Relaxed point defects in C6H7NBrCl (Pca21)

Each is one defect in a periodic cell, named by the atoms that it adds and removes. Nearby atoms may have rearranged, and its site needn't be the most stable one. Unless it was free, the lattice is the bulk crystal's, which may come from another functional.

Se in place of one Br atom (Br7C48Cl8H56N8Se, charge -1), loosely relaxed in r2SCAN+rVV10:
128
Lattice="0 5.4162 -8.6237 0 -5.4162 -8.6237 -15.2759 0 0" pbc="T T T"
H -6.965 -0.199 -16.465
H -14.568 0.163 -16.429
H -4.574 1.109 -14.7
H -12.256 -1.123 -14.562
Br -9.294 -1.36 -14.489
Br -1.633 1.33 -14.517
C -4.247 0.298 -14.061
C -11.896 -0.305 -13.949
H -6.227 -0.462 -13.772
C -2.9 0.125 -13.771
C -10.538 -0.143 -13.717
H -13.859 0.469 -13.589
H -0.505 -1.225 -13.48
C -5.176 -0.591 -13.533
H -8.125 1.192 -13.53
C -12.799 0.597 -13.396
C -2.485 -0.909 -12.939
C -10.092 0.902 -12.915
C -4.767 -1.639 -12.715
N -1.082 -1.068 -12.609
N -8.668 1.056 -12.638
C -12.353 1.653 -12.61
C -3.421 -1.791 -12.409
C -10.994 1.801 -12.361
H -13.127 -3.051 -12.325
H -5.501 -2.322 -12.308
H -5.342 3.024 -12.291
H -13.045 2.359 -12.158
H -0.74 -0.208 -12.107
H -8.305 0.209 -12.14
H -8.493 1.904 -12.051
H -0.931 -1.91 -11.99
H -10.709 -2.825 -11.757
H -3.077 -2.591 -11.759
H -2.909 2.765 -11.785
H -10.631 2.609 -11.731
Cl -7.989 3.741 -11.077
Cl -8.045 -1.685 -11.033
Cl -0.581 1.568 -11.049
Cl -0.595 -3.595 -10.926
H -2.997 -4.357 -10.287
H -3.077 1.092 -10.284
Se -13.757 4.111 -10.265
Br -5.95 -4.062 -10.175
H -10.644 -1.181 -10.193
Br -6.02 1.348 -10.175
Br -13.605 -1.363 -10.123
C -10.993 -0.31 -9.651
C -3.438 0.286 -9.657
C -12.353 -0.125 -9.425
C -4.792 0.13 -9.399
H -9.029 0.503 -9.402
H -1.414 4.818 -9.374
H -1.476 -0.506 -9.319
H -14.754 1.302 -9.318
C -10.149 -4.848 -9.229
H -14.785 -4.297 -9.174
H -7.205 -1.186 -9.192
C -10.087 0.64 -9.198
H -7.158 4.222 -9.224
C -2.477 4.732 -9.154
C -2.535 -0.616 -9.107
C -12.79 0.983 -8.706
C -12.809 -4.558 -8.623
C -5.242 -0.897 -8.582
C -5.19 4.491 -8.62
C -10.527 1.764 -8.51
C -10.541 -3.831 -8.361
N -14.207 1.161 -8.425
C -2.94 3.68 -8.371
N -14.226 -4.398 -8.295
C -2.98 -1.659 -8.303
N -6.662 -1.046 -8.298
C -11.882 1.933 -8.252
N -6.613 4.36 -8.33
H -9.818 2.512 -8.177
C -11.888 -3.69 -8.053
C -4.297 3.566 -8.092
C -4.335 -1.795 -8.031
H -2.242 2.956 -7.97
H -9.803 -3.171 -7.924
H -2.267 -2.355 -7.882
H -14.58 0.326 -7.922
H -7.018 -0.197 -7.798
H -14.366 2.015 -7.84
H -14.394 -3.553 -7.711
H -6.835 -1.893 -7.707
H -12.253 2.806 -7.724
H -6.793 3.523 -7.73
H -4.68 2.76 -7.472
H -12.23 -2.919 -7.367
H -4.708 -2.592 -7.396
Cl -7.182 -3.734 -6.713
Cl -14.893 -1.63 -6.736
Cl -7.158 1.685 -6.675
Cl -14.808 3.689 -6.585
H -12.24 -1.043 -6.14
Br -9.301 -1.329 -5.9
H -4.486 1.151 -5.919
Br -1.547 1.382 -5.784
C -11.901 -0.243 -5.494
C -4.144 0.317 -5.317
C -10.556 -0.101 -5.185
H -13.868 0.542 -5.204
C -2.789 0.149 -5.051
H -6.113 -0.473 -5.031
C -12.817 0.655 -4.959
H -8.147 1.198 -4.866
H -0.382 -1.186 -4.846
C -5.057 -0.601 -4.814
C -2.354 -0.907 -4.26
C -10.134 0.916 -4.337
C -12.4 1.68 -4.12
C -4.624 -1.677 -4.05
N -0.94 -1.076 -3.955
N -8.722 1.053 -3.997
C -3.272 -1.824 -3.764
C -11.056 1.808 -3.8
H -8.378 0.197 -3.499
H -0.781 -1.944 -3.393
H -0.558 -0.273 -3.407
H -8.563 1.89 -3.391
H -10.761 -1.065 -1.848
C -11.085 -0.286 -1.167
C -3.37 0.246 -1.051
C -12.461 -0.164 -0.896
H -9.097 0.444 -0.854
C -4.727 0.113 -0.795

Se in place of one Br atom (Br7C48Cl8H56N8Se, charge +1), relaxed in r2SCAN+rVV10:
128
Lattice="0 5.4162 -8.6237 0 -5.4162 -8.6237 -15.2759 0 0" pbc="T T T"
H -6.941 -0.131 -16.49
H -14.178 0.011 -15.862
H -4.587 0.971 -14.888
Br -1.647 1.157 -14.671
Br -9.267 -1.307 -14.483
H -12.214 -1.207 -14.389
C -4.284 0.219 -14.169
H -6.284 -0.459 -13.82
C -11.865 -0.341 -13.837
C -2.945 0.047 -13.848
C -10.503 -0.12 -13.676
C -5.238 -0.587 -13.561
H -8.097 1.27 -13.572
H -0.567 -1.275 -13.406
H -13.839 0.383 -13.407
C -12.773 0.557 -13.289
C -2.566 -0.906 -12.91
C -10.058 0.966 -12.93
N -8.634 1.139 -12.673
H -13.057 -2.926 -12.554
C -4.861 -1.552 -12.636
N -1.158 -1.051 -12.555
C -12.328 1.679 -12.599
C -10.966 1.878 -12.407
C -3.523 -1.707 -12.302
H -1.09 3.079 -12.294
H -5.618 -2.165 -12.164
H -8.266 0.299 -12.169
H -13.043 2.387 -12.197
H -3.31 2.407 -12.235
H -0.796 -0.166 -12.093
H -8.466 1.992 -12.088
H -10.668 -2.711 -11.892
H -1.043 -1.819 -11.891
H -10.593 2.728 -11.843
H -3.224 -2.442 -11.559
Cl -0.397 1.562 -11.08
Cl -8.104 -1.621 -11.001
Cl -8.095 3.808 -11.043
H -3.045 1.182 -10.286
Br -5.875 -4.056 -10.219
H -10.587 -1.005 -10.243
Br -5.987 1.407 -10.227
Br -13.492 -1.492 -10.113
Se -13.548 4.254 -10.097
C -11.011 -0.173 -9.692
C -3.4 0.372 -9.66
H -8.955 -4.653 -9.63
H -9.119 0.811 -9.472
C -12.375 -0.11 -9.433
C -4.76 0.211 -9.425
H -1.422 4.636 -9.425
C -9.978 -4.624 -9.267
H -1.437 -0.392 -9.276
C -10.184 0.859 -9.259
H -7.176 -1.103 -9.212
H -14.9 1.116 -9.215
H -7.177 4.287 -9.241
C -2.485 4.596 -9.21
C -2.498 -0.515 -9.083
C -12.903 0.95 -8.703
C -5.196 4.486 -8.65
H -14.612 -4.499 -8.566
C -5.208 -0.815 -8.599
C -10.712 1.946 -8.576
C -2.981 3.597 -8.379
N -6.62 4.415 -8.354
C -12.573 -4.559 -8.301
C -10.336 -3.716 -8.279
C -2.946 -1.551 -8.271
N -6.629 -0.963 -8.321
N -14.316 0.984 -8.348
C -12.072 1.985 -8.279
H -10.067 2.754 -8.25
C -4.339 3.543 -8.098
C -4.304 -1.698 -8.022
H -9.593 -3.036 -7.884
H -14.595 0.094 -7.867
H -2.309 2.866 -7.944
N -13.939 -4.535 -7.786
C -11.637 -3.683 -7.784
H -2.234 -2.231 -7.819
H -6.988 -0.112 -7.823
H -6.825 3.583 -7.75
H -6.798 -1.809 -7.73
H -14.51 1.786 -7.708
H -12.497 2.777 -7.668
H -4.755 2.77 -7.458
H -4.679 -2.488 -7.378
H -14.117 -3.666 -7.223
H -11.917 -2.994 -6.993
Cl -14.807 -1.757 -6.766
Cl -7.15 -3.678 -6.746
Cl -7.224 1.758 -6.739
Cl -14.795 3.561 -6.453
H -12.123 -1.027 -6.193
Br -9.192 -1.292 -5.887
H -4.615 1.324 -5.654
C -11.804 -0.211 -5.555
Br -1.636 1.291 -5.536
H -13.78 0.587 -5.355
H -0.703 -1.598 -5.154
C -10.465 -0.06 -5.216
C -4.327 0.376 -5.214
C -12.735 0.706 -5.084
H -6.342 -0.32 -5.034
C -2.991 0.06 -5.014
C -5.298 -0.552 -4.853
H -8.09 1.295 -4.902
C -2.631 -1.155 -4.441
C -10.067 0.981 -4.384
C -4.943 -1.768 -4.284
C -12.333 1.761 -4.273
N -1.227 -1.47 -4.24
C -3.605 -2.069 -4.067
H -5.711 -2.479 -4.009
N -8.663 1.136 -4.029
C -11.001 1.893 -3.909
H -0.744 -0.708 -3.743
H -8.315 0.281 -3.533
H -8.52 1.974 -3.418
Cl -14.832 0.519 -2.283
H -10.657 -0.745 -1.982
H -2.96 0.906 -1.793
C -10.93 -0.057 -1.189
C -3.339 0.126 -1.141
C -4.701 0.067 -0.86
C -12.24 -0.026 -0.708

S in place of one Cl atom (Br8C48Cl7H56N8S, charge -1), loosely relaxed in r2SCAN+rVV10:
128
Lattice="0 5.4162 -8.6237 0 -5.4162 -8.6237 -15.2759 0 0" pbc="T T T"
H -6.919 -0.186 -16.451
H -14.613 0.125 -16.428
H -4.537 1.123 -14.674
H -12.24 -1.111 -14.58
Br -1.593 1.372 -14.493
Br -9.287 -1.354 -14.448
C -11.886 -0.286 -13.972
C -4.205 0.316 -14.031
H -6.183 -0.452 -13.733
C -10.532 -0.129 -13.709
C -2.854 0.163 -13.742
H -13.85 0.52 -13.691
H -0.466 -1.162 -13.454
C -5.13 -0.571 -13.494
C -12.795 0.634 -13.465
H -8.124 1.211 -13.505
C -2.441 -0.861 -12.898
C -10.096 0.925 -12.914
C -4.712 -1.604 -12.664
C -12.358 1.702 -12.691
N -1.03 -1.013 -12.579
N -8.675 1.074 -12.617
H -5.516 2.93 -12.543
C -3.366 -1.744 -12.356
C -11.007 1.84 -12.403
H -5.437 -2.293 -12.251
H -13.074 2.417 -12.309
H -13.109 -3.138 -12.182
H -0.679 -0.157 -12.071
H -8.319 0.225 -12.118
H -0.869 -1.855 -11.969
H -8.508 1.92 -12.022
H -3.132 2.707 -11.908
H -10.641 2.657 -11.788
H -10.673 -2.835 -11.724
H -3.014 -2.539 -11.705
Cl -8.075 -1.677 -11.016
Cl -8.106 3.746 -11.008
Cl -0.425 -3.579 -10.9
Cl -0.396 1.582 -10.933
H -10.622 -1.052 -10.309
H -3.052 1.148 -10.283
H -10.711 4.245 -10.294
Br -5.958 -4.062 -10.192
Br -6.002 1.375 -10.189
Br -13.668 4.016 -10.155
Br -13.567 -1.369 -10.143
C -10.976 -0.246 -9.678
C -3.405 0.335 -9.659
H -1.407 4.854 -9.484
C -12.329 -0.117 -9.392
C -4.761 0.164 -9.41
H -9.022 0.584 -9.386
H -1.439 -0.428 -9.291
C -10.148 -4.858 -9.154
H -14.816 -4.242 -9.154
H -7.171 -1.17 -9.187
C -10.079 0.675 -9.154
H -7.132 4.236 -9.205
C -2.458 4.756 -9.231
C -2.499 -0.556 -9.098
H -14.764 1.129 -9.124
C -12.847 -4.57 -8.589
C -5.201 -0.872 -8.594
C -12.786 0.906 -8.566
C -5.152 4.507 -8.636
C -10.581 -3.8 -8.364
C -2.892 3.72 -8.413
N -14.258 -4.428 -8.279
C -2.935 -1.605 -8.298
N -6.621 -1.025 -8.301
C -10.529 1.712 -8.346
N -6.571 4.376 -8.325
N -14.194 1.009 -8.244
C -11.931 -3.663 -8.071
C -4.242 3.601 -8.108
H -9.863 -3.094 -7.965
C -4.289 -1.758 -8.038
C -11.879 1.82 -8.042
H -2.182 3.011 -8.006
H -2.206 -2.276 -7.861
H -9.823 2.427 -7.945
H -6.982 -0.176 -7.804
H -6.783 -1.868 -7.705
H -14.526 0.11 -7.723
H -6.744 3.535 -7.725
H -14.433 -3.585 -7.645
H -14.378 1.842 -7.646
H -4.603 2.804 -7.464
H -12.302 -2.855 -7.445
H -4.654 -2.552 -7.394
H -12.253 2.615 -7.404
S -14.797 -1.706 -6.88
Cl -7.227 -3.743 -6.724
Cl -7.25 1.723 -6.725
Cl -14.789 3.716 -6.634
H -12.251 -1.149 -5.961
Br -9.284 -1.347 -5.871
H -4.631 1.185 -5.941
H -0.084 -1.524 -5.662
Br -1.7 1.399 -5.743
C -4.309 0.329 -5.359
C -11.892 -0.336 -5.337
H -6.284 -0.501 -5.202
C -10.537 -0.153 -5.096
C -2.969 0.163 -5.044
H -13.87 0.391 -4.978
C -5.236 -0.621 -4.947
H -8.14 1.207 -4.892
C -12.812 0.543 -4.781
C -2.51 -0.907 -4.259
C -10.107 0.892 -4.285
C -4.802 -1.73 -4.226
N -8.685 1.059 -4.002
C -12.383 1.601 -3.989
C -3.468 -1.863 -3.878
N -1.18 -1.043 -3.921
H -0.717 -0.177 -3.652
C -11.028 1.772 -3.732
H -8.314 0.212 -3.508
H -8.52 1.903 -3.407
H -0.975 -1.822 -3.297
H -3.01 1.053 -1.774
C -11.059 -0.352 -1.052
C -3.363 0.254 -1.134
C -12.412 -0.193 -0.78
C -4.712 0.119 -0.839
H -9.092 0.439 -0.755

S in place of one Cl atom (Br8C48Cl7H56N8S, charge +1), relaxed in r2SCAN+rVV10:
128
Lattice="0 5.4162 -8.6237 0 -5.4162 -8.6237 -15.2759 0 0" pbc="T T T"
H -6.996 -0.201 -16.518
H -14.049 -0.248 -15.798
H -4.51 0.825 -14.908
Br -1.583 1.043 -14.692
Br -9.286 -1.351 -14.478
H -12.237 -1.24 -14.383
C -4.21 0.135 -14.126
C -11.882 -0.371 -13.841
C -2.872 -0.007 -13.787
H -6.21 -0.521 -13.724
C -10.518 -0.161 -13.679
H -8.105 1.212 -13.591
C -5.163 -0.618 -13.453
H -13.85 0.371 -13.413
H -0.497 -1.29 -13.262
C -12.783 0.538 -13.298
C -10.063 0.922 -12.937
C -2.486 -0.881 -12.778
N -8.64 1.084 -12.686
C -12.328 1.652 -12.601
H -5.574 2.965 -12.501
C -4.78 -1.489 -12.441
N -1.073 -1.008 -12.428
C -10.965 1.835 -12.407
H -3.158 2.38 -12.297
H -8.271 0.241 -12.19
H -13.035 2.354 -12.176
C -3.442 -1.617 -12.093
H -8.461 1.942 -12.111
H -10.853 -2.854 -12.009
H -0.716 -0.091 -12.031
H -5.538 -2.051 -11.913
H -10.579 2.67 -11.828
H -0.95 -1.715 -11.696
H -3.141 -2.278 -11.282
Cl -8.074 3.795 -11.182
Cl -8.065 -1.751 -11.143
Cl -0.491 1.653 -11.033
Br -13.122 -1.379 -10.323
H -10.237 -0.918 -10.316
Br -6.119 1.39 -10.253
Br -5.993 -4.048 -10.191
Br -13.724 4.214 -10.224
H -3.193 1.311 -10.033
C -10.67 -0.103 -9.747
C -10.049 -4.799 -9.52
C -12.038 -0.044 -9.534
C -3.563 0.509 -9.403
H -8.792 0.889 -9.443
H -14.576 1.231 -9.379
H -1.455 4.814 -9.436
H -7.3 -1.157 -9.296
C -4.927 0.259 -9.321
C -9.861 0.91 -9.25
H -7.193 4.238 -9.287
C -2.518 4.726 -9.223
Cl -0.556 -2.76 -8.965
C -12.592 0.986 -8.781
C -2.682 -0.26 -8.659
H -1.616 -0.059 -8.714
C -5.225 4.488 -8.677
H -14.613 -4.802 -8.476
C -5.402 -0.767 -8.515
N -14.024 1.026 -8.509
C -10.411 1.963 -8.53
C -12.566 -4.77 -8.387
C -10.313 -3.961 -8.445
N -6.829 -1.003 -8.366
C -2.973 3.693 -8.41
N -6.651 4.361 -8.394
C -11.775 1.988 -8.272
H -9.777 2.758 -8.161
H -14.358 0.101 -8.134
C -4.331 3.572 -8.139
H -9.523 -3.34 -8.042
H -2.271 2.981 -7.988
C -11.573 -3.953 -7.865
C -3.158 -1.29 -7.854
H -7.251 -0.182 -7.875
N -13.874 -4.801 -7.761
H -6.988 -1.863 -7.796
C -4.517 -1.55 -7.786
H -14.248 1.771 -7.815
H -6.833 3.518 -7.799
H -12.218 2.78 -7.675
H -4.713 2.768 -7.515
S -14.936 -1.899 -7.32
H -2.472 -1.894 -7.276
H -14.034 -3.921 -7.216
H -4.911 -2.344 -7.158
H -11.786 -3.333 -6.999
Cl -7.159 -3.751 -6.727
Cl -7.187 1.713 -6.722
Cl -14.723 3.421 -6.394
H -12.236 -1.189 -6.325
Br -9.313 -1.401 -6.017
C -11.944 -0.373 -5.671
H -13.939 0.399 -5.456
H -0.765 -1.754 -5.36
Br -1.549 1.352 -5.438
C -10.603 -0.19 -5.35
H -4.532 1.443 -5.339
C -12.893 0.514 -5.178
C -4.232 0.468 -4.969
H -8.23 1.211 -5.046
C -2.891 0.127 -4.876
H -6.238 -0.227 -4.709
C -5.188 -0.476 -4.614
C -10.215 0.864 -4.528
N -1.099 -1.494 -4.393
C -2.514 -1.131 -4.419
C -12.505 1.572 -4.361
N -8.814 1.042 -4.178
C -4.814 -1.73 -4.148
H -0.524 -0.699 -4.09
C -3.469 -2.064 -4.042
C -11.168 1.745 -4.03
H -13.246 2.278 -4.003
H -0.916 -2.306 -3.743
H -8.451 0.19 -3.681
H -8.671 1.878 -3.566
H -10.836 -0.839 -2.274
H -3.065 1.038 -1.769
C -11.046 -0.191 -1.432
H -9.051 0.578 -1.321
C -3.411 0.23 -1.134
C -12.313 -0.152 -0.872
C -4.769 0.111 -0.859

S in place of one Cl atom (Br8C48Cl7H56N8S, atomic moments summing to 0.6 μB), loosely relaxed in r2SCAN+rVV10:
128
Lattice="0 5.4162 -8.6237 0 -5.4162 -8.6237 -15.2759 0 0" pbc="T T T"
H -6.935 -0.186 -16.443
H -14.64 0.164 -16.406
H -4.612 1.049 -14.686
Br -9.29 -1.342 -14.483
H -12.245 -1.127 -14.546
Br -1.674 1.326 -14.446
C -4.28 0.249 -14.034
C -11.888 -0.307 -13.935
H -6.252 -0.536 -13.748
C -10.53 -0.132 -13.706
C -2.934 0.11 -13.718
H -13.857 0.446 -13.558
C -5.2 -0.64 -13.497
H -8.12 1.212 -13.527
H -0.531 -1.174 -13.397
C -12.795 0.582 -13.372
C -2.514 -0.905 -12.866
C -10.085 0.915 -12.905
C -4.782 -1.663 -12.654
N -8.661 1.07 -12.633
C -12.349 1.638 -12.588
N -1.102 -1.031 -12.527
H -5.506 2.904 -12.503
C -3.439 -1.788 -12.327
C -10.992 1.804 -12.349
H -13.027 -2.991 -12.213
H -5.508 -2.352 -12.244
H -8.297 0.222 -12.137
H -13.064 2.316 -12.136
H -0.761 -0.169 -12.031
H -8.491 1.916 -12.039
H -3.09 2.65 -11.956
H -0.932 -1.869 -11.914
H -10.589 -2.789 -11.701
H -3.091 -2.57 -11.658
H -10.62 2.612 -11.726
Cl -8.086 -1.657 -11.007
Cl -0.433 1.662 -10.956
Cl -8.086 3.746 -11.01
Cl -0.447 -3.626 -10.916
H -10.765 4.32 -10.352
Br -5.985 -4.067 -10.189
H -10.73 -1.137 -10.225
H -3.015 1.141 -10.231
Br -5.968 1.385 -10.161
Br -13.716 4.083 -10.174
Br -13.676 -1.354 -10.017
C -11.058 -0.288 -9.635
C -3.38 0.312 -9.634
H -1.425 4.86 -9.489
C -4.74 0.16 -9.394
H -9.08 0.506 -9.422
H -1.424 -0.5 -9.333
C -12.406 -0.111 -9.347
C -10.177 -4.826 -9.16
H -7.157 -1.171 -9.212
C -10.13 0.639 -9.177
H -7.146 4.232 -9.194
C -2.476 4.759 -9.236
H -14.843 -4.209 -9.139
C -2.483 -0.613 -9.116
H -14.799 1.228 -9.114
C -12.869 -4.531 -8.569
C -5.186 -0.894 -8.602
C -12.808 0.973 -8.573
C -5.168 4.509 -8.627
C -2.934 -1.684 -8.356
C -10.536 1.737 -8.428
C -2.908 3.727 -8.413
N -14.283 -4.389 -8.258
C -10.597 -3.792 -8.332
N -6.609 -1.031 -8.321
N -6.585 4.375 -8.313
N -14.218 1.132 -8.238
C -4.288 -1.815 -8.084
C -11.879 1.899 -8.116
H -9.807 2.459 -8.083
C -4.255 3.607 -8.098
C -11.945 -3.647 -8.026
H -2.236 -2.417 -7.971
H -2.192 3.024 -8.005
H -9.871 -3.106 -7.914
H -6.967 -0.179 -7.826
H -6.785 -1.874 -7.726
H -14.55 0.308 -7.682
H -14.375 2 -7.668
H -6.754 3.535 -7.712
H -14.452 -3.567 -7.627
H -4.666 -2.632 -7.475
H -12.222 2.738 -7.517
H -12.292 -2.852 -7.372
H -4.615 2.813 -7.449
Cl -7.219 -3.716 -6.723
Cl -7.219 1.705 -6.712
Cl -14.85 3.74 -6.616
S -14.95 -1.685 -6.51
H -12.196 -0.964 -6.083
Br -9.283 -1.308 -5.873
H -4.684 1.175 -5.904
Br -1.73 1.408 -5.762
H -14.128 -1.957 -5.482
C -11.855 -0.184 -5.413
C -4.329 0.32 -5.34
H -6.289 -0.527 -5.14
C -10.502 -0.066 -5.123
C -2.982 0.169 -5.07
H -13.815 0.623 -5.094
C -5.236 -0.644 -4.906
C -12.758 0.715 -4.859
H -8.088 1.214 -4.866
C -2.517 -0.942 -4.319
C -10.058 0.946 -4.279
C -4.791 -1.767 -4.205
N -1.206 -1.089 -4.03
H -0.601 -0.272 -4.04
N -8.639 1.072 -3.978
C -12.316 1.731 -4.021
C -3.456 -1.919 -3.906
C -10.964 1.842 -3.728
H -0.909 -1.908 -3.484
H -8.293 0.215 -3.484
H -8.466 1.914 -3.379
H -3.037 1.052 -1.777
C -11.1 -0.294 -1.081
C -3.387 0.25 -1.139
C -12.451 -0.137 -0.793
C -4.738 0.116 -0.842
H -9.124 0.471 -0.772

B in place of one C atom (BBr8C47Cl8H56N8, charge +1), loosely relaxed in r2SCAN+rVV10:
128
Lattice="0 5.4162 -8.6237 0 -5.4162 -8.6237 -15.2759 0 0" pbc="T T T"
H -6.971 -0.219 -16.535
H -14.716 0.182 -16.229
H -4.821 1.087 -14.567
Br -9.93 -1.302 -14.37
Br -1.882 1.278 -14.424
C -4.48 0.212 -14.024
H -6.446 -0.605 -13.804
C -3.131 0.007 -13.775
H -8.187 1.09 -13.764
H -0.748 -1.566 -13.698
H -12.752 -0.986 -13.57
C -5.391 -0.739 -13.585
C -10.89 0.007 -13.377
C -12.236 -0.105 -13.198
C -2.699 -1.11 -13.067
C -4.968 -1.865 -12.89
C -10.091 1.105 -12.878
N -1.285 -1.334 -12.811
N -8.639 0.996 -12.814
H -5.69 -2.599 -12.557
C -3.621 -2.044 -12.615
B -12.909 1.093 -12.557
C -10.663 2.242 -12.45
H -0.81 -0.497 -12.444
H -8.346 0.101 -12.352
C -12.114 2.406 -12.426
H -5.51 3.075 -12.295
H -8.283 1.793 -12.243
H -3.272 -2.908 -12.055
H -1.121 -2.125 -12.143
H -10.023 3.048 -12.1
Cl -14.645 1.186 -12.041
H -12.919 -3.219 -11.836
H -12.437 3.105 -11.656
H -3.129 2.95 -11.608
H -10.457 -3.036 -11.448
Cl -8.086 -1.663 -11.102
Cl -7.948 3.718 -11.123
Cl -0.45 -3.726 -10.946
H -3.009 1.017 -10.518
H -10.777 -1.086 -10.44
H -3.021 -4.259 -10.259
Br -5.924 1.341 -10.276
Br -5.965 -4.072 -10.23
H -10.973 4.085 -10.211
Br -13.685 -1.454 -9.929
C -3.338 0.212 -9.871
Br -13.945 4.019 -9.944
C -11.083 -0.285 -9.777
H -9.125 0.574 -9.676
H -1.379 -0.642 -9.605
C -4.691 0.091 -9.569
C -2.436 -0.712 -9.357
H -7.113 -1.178 -9.307
C -12.399 -0.187 -9.343
C -10.156 0.659 -9.345
H -7.124 4.189 -9.288
H -1.408 4.987 -9.293
C -10.28 -5.051 -9.087
C -2.47 4.839 -9.117
H -14.891 -4.221 -8.971
H -14.814 0.84 -8.761
C -5.129 -0.936 -8.739
C -5.179 4.498 -8.655
C -2.877 -1.743 -8.534
C -12.775 0.838 -8.482
C -10.537 1.691 -8.495
C -12.933 -4.617 -8.43
N -6.548 -1.051 -8.424
C -2.91 3.763 -8.354
N -6.599 4.339 -8.387
C -10.626 -3.978 -8.274
C -4.225 -1.854 -8.22
H -9.797 2.408 -8.157
N -14.336 -4.393 -8.098
H -2.171 -2.464 -8.139
C -11.852 1.783 -8.054
C -4.268 3.6 -8.114
N -14.148 0.898 -7.984
C -11.955 -3.766 -7.933
H -9.852 -3.322 -7.895
H -6.89 -0.195 -7.924
H -2.195 3.071 -7.927
H -6.732 -1.896 -7.836
H -6.779 3.498 -7.784
H -4.59 -2.653 -7.58
H -14.449 -3.554 -7.484
H -14.328 1.8 -7.469
H -4.64 2.784 -7.501
H -14.367 0.072 -7.362
H -12.165 2.569 -7.372
H -12.248 -2.932 -7.3
Cl -7.287 -3.762 -6.886
Cl -7.228 1.708 -6.797
Cl -14.769 3.628 -6.599
Cl -14.747 -1.764 -6.376
H -4.606 0.931 -6.288
H -12.197 -0.816 -6.176
Br -9.286 -1.189 -6.125
Br -1.668 1.248 -5.975
C -4.277 0.178 -5.581
C -11.824 -0.112 -5.441
H -6.239 -0.631 -5.299
C -10.458 -0.016 -5.209
C -2.942 0.071 -5.22
C -5.192 -0.701 -5.017
H -8.039 1.183 -4.957
H -13.774 0.604 -4.898
H -12.427 -2.485 -4.735
H -0.508 -1.14 -4.73
C -12.704 0.686 -4.722
C -2.529 -0.869 -4.285
C -9.976 0.889 -4.27
C -4.785 -1.666 -4.105
N -8.545 1.028 -4.043
N -1.126 -0.937 -3.894
C -12.227 1.582 -3.773
C -3.452 -1.74 -3.726
H -8.164 0.172 -3.57
C -10.861 1.68 -3.55
H -0.813 -0.039 -3.426
H -8.359 1.869 -3.448
H -0.977 -1.699 -3.228
C -11.254 -0.495 -0.957
C -3.375 0.321 -1.043
C -4.734 0.137 -0.822
H -9.242 0.194 -0.734
C -12.583 -0.265 -0.628
